Relaxed surfaces of NbSnIr (F-43m)

Miller indices refer to the conventional cell with roughly a = 6.2 Å. A slab's termination, or an adsorbate's site, needn't be the most stable one. Unless it was free, the lattice is the bulk crystal's, which may come from another functional.

A (111) slab (4 Ir, 4 Nb and 4 Sn atoms), relaxed in r2SCAN with the first 6 atoms held:
12
Lattice="4.3857 0 0 -2.1928 3.7981 0 0 0 27.3131" pbc="T T F"
Sn 2.193 1.266 10.971
Ir 0 0 11.866
Nb 0 2.532 12.761
Sn 0 0 14.552
Ir 0 2.532 15.447
Nb 2.193 1.266 16.342
Sn 0 2.532 7.512
Ir 2.193 1.266 8.336
Nb 0 0 9.126
Sn 0 2.532 18.151
Ir 2.193 1.266 19.063
Nb 0 0 19.788

A (110) slab (7 Ir, 7 Nb and 7 Sn atoms), relaxed in r2SCAN:
21
Lattice="4.3857 0 0 0 6.2023 0 0 0 27.9371" pbc="T T F"
Sn 0 3.248 7.159
Nb 0 0.038 7.525
Ir 2.193 1.526 7.552
Nb 2.193 3.056 9.514
Ir 0 4.663 9.555
Sn 2.193 6.149 9.648
Ir 2.193 1.528 11.79
Sn 0 3.091 11.752
Nb 0 6.19 11.792
Nb 2.193 3.085 13.969
Ir 0 4.636 13.969
Sn 2.193 6.179 13.969
Ir 2.193 1.528 16.147
Nb 0 6.19 16.145
Sn 0 3.091 16.185
Sn 2.193 6.149 18.289
Nb 2.193 3.056 18.423
Ir 0 4.663 18.382
Nb 0 0.038 20.412
Ir 2.193 1.526 20.385
Sn 0 3.248 20.778

A (331) slab (10 Ir, 10 Nb and 10 Sn atoms), relaxed in r2SCAN with the first 12 atoms held:
30
Lattice="4.3857 0 0 2.1928 9.5584 0 0 0 28.2976" pbc="T T F"
Sn 4.386 4.025 11.659
Ir 2.193 2.515 12.014
Nb 4.386 1.006 12.37
Sn 2.193 7.546 13.082
Ir 4.386 6.037 13.437
Nb 2.193 4.528 13.793
Sn 2.193 1.509 14.505
Ir 0 0 14.86
Nb 4.386 8.049 15.216
Sn 4.386 5.031 15.927
Ir 2.193 3.522 16.283
Nb 4.386 2.012 16.639
Sn 4.386 2.877 7.51
Ir 2.193 1.417 7.924
Nb 2.193 9.505 8.224
Sn 2.193 6.542 8.66
Ir 4.386 5.005 9.196
Nb 2.193 3.532 9.437
Sn 2.193 0.469 10.331
Ir 2.193 8.539 10.579
Nb 4.386 7.007 10.906
Sn 2.193 8.568 17.363
Ir 4.386 7.079 17.715
Nb 2.193 5.552 18.066
Sn 2.193 2.423 18.732
Ir 4.386 0.99 19.174
Nb 4.386 9.031 19.434
Ir 2.193 4.475 20.343
Sn 4.386 6.181 20.363
Nb 4.386 3.146 20.7

A (100) slab (10 Ir, 10 Nb and 10 Sn atoms), relaxed in r2SCAN:
30
Lattice="6.2023 0 0 0 6.2023 0 0 0 30.2857" pbc="T T F"
Ir 1.551 4.652 7.749
Sn 3.289 0.188 8.766
Sn 6.014 2.913 8.766
Nb 3.018 3.184 9.061
Nb 0.083 6.119 9.061
Ir 1.551 1.551 10.511
Ir 4.652 4.652 10.511
Nb 3.103 0.001 12.013
Nb 6.2 3.1 12.013
Sn 6.2 0.002 12.071
Sn 3.104 3.099 12.071
Ir 4.652 1.551 13.584
Ir 1.551 4.652 13.594
Nb 0.001 0 15.143
Sn 3.103 0 15.143
Nb 3.1 3.101 15.143
Sn 6.2 3.101 15.143
Ir 1.551 1.551 16.692
Ir 4.652 4.652 16.702
Sn 3.104 3.103 18.215
Sn 6.2 6.2 18.215
Nb 6.2 3.102 18.273
Nb 3.103 6.201 18.273
Ir 4.652 1.551 19.775
Ir 1.551 4.652 19.775
Nb 0.083 0.083 21.225
Nb 3.018 3.018 21.225
Sn 6.014 3.289 21.519
Sn 3.289 6.014 21.519
Ir 1.551 1.551 22.537
